Relaxed structures: Au

The amount of Co in Au was varied, by putting it in place of one Au atom in cells of 54, 32 and 16 atoms. In each cell the atoms and the lattice relaxed.

Co substituting for Au in Au (Im-3m), 1.85% Co, spin-polarized, relaxed in r2SCAN:
{"group": "Pm-3m", "cell": {"a": 9.816}, "sites": [["Au", "1b", 0.5, 0.5, 0.5], ["Au", "6e", 0, 0, 0.3357], ["Au", "6f", 0.1665, 0.5, 0.5], ["Au", "8g", 0.1611, 0.1611, 0.1611], ["Au", "8g", 0.3322, 0.3322, 0.3322], ["Au", "12i", 0, 0.3323, 0.3323], ["Au", "12j", 0.1673, 0.1673, 0.5], ["Co", "1a", 0, 0, 0]]}

Co substituting for Au in Au (Im-3m), 1.85% Co, spin-polarized, relaxed in PBEsol:
{"group": "Pm-3m", "cell": {"a": 9.711}, "sites": [["Au", "1b", 0.5, 0.5, 0.5], ["Au", "6e", 0, 0, 0.3349], ["Au", "6f", 0.1668, 0.5, 0.5], ["Au", "8g", 0.1611, 0.1611, 0.1611], ["Au", "8g", 0.3318, 0.3318, 0.3318], ["Au", "12i", 0, 0.3324, 0.3324], ["Au", "12j", 0.167, 0.167, 0.5], ["Co", "1a", 0, 0, 0]]}

Co substituting for Au in Au (Im-3m), 3.12% Co, spin-polarized, relaxed in r2SCAN:
{"group": "Fm-3m", "cell": {"a": 13.08}, "sites": [["Au", "4b", 0, 0, 0.5], ["Au", "8c", 0.25, 0.25, 0.25], ["Au", "24d", 0, 0.25, 0.25], ["Au", "24e", 0, 0, 0.2508], ["Au", "32f", 0.1215, 0.1215, 0.1215], ["Au", "32f", 0.1253, 0.1253, 0.3747], ["Co", "4a", 0, 0, 0]]}

Co substituting for Au in Au (Im-3m), 3.12% Co, spin-polarized, relaxed in PBEsol:
{"group": "Fm-3m", "cell": {"a": 12.937}, "sites": [["Au", "4b", 0, 0, 0.5], ["Au", "8c", 0.25, 0.25, 0.25], ["Au", "24d", 0, 0.25, 0.25], ["Au", "24e", 0, 0, 0.2505], ["Au", "32f", 0.1215, 0.1215, 0.1215], ["Au", "32f", 0.1253, 0.1253, 0.3747], ["Co", "4a", 0, 0, 0]]}

Co substituting for Au in Au (Im-3m), 6.25% Co, spin-polarized, relaxed in r2SCAN:
{"group": "Pm-3m", "cell": {"a": 6.519}, "sites": [["Au", "1b", 0.5, 0.5, 0.5], ["Au", "3c", 0, 0.5, 0.5], ["Au", "3d", 0, 0, 0.5], ["Au", "8g", 0.244, 0.244, 0.244], ["Co", "1a", 0, 0, 0]]}

Co substituting for Au in Au (Im-3m), 6.25% Co, spin-polarized, relaxed in PBEsol:
{"group": "Pm-3m", "cell": {"a": 6.446}, "sites": [["Au", "1b", 0.5, 0.5, 0.5], ["Au", "3c", 0, 0.5, 0.5], ["Au", "3d", 0, 0, 0.5], ["Au", "8g", 0.2437, 0.2437, 0.2437], ["Co", "1a", 0, 0, 0]]}
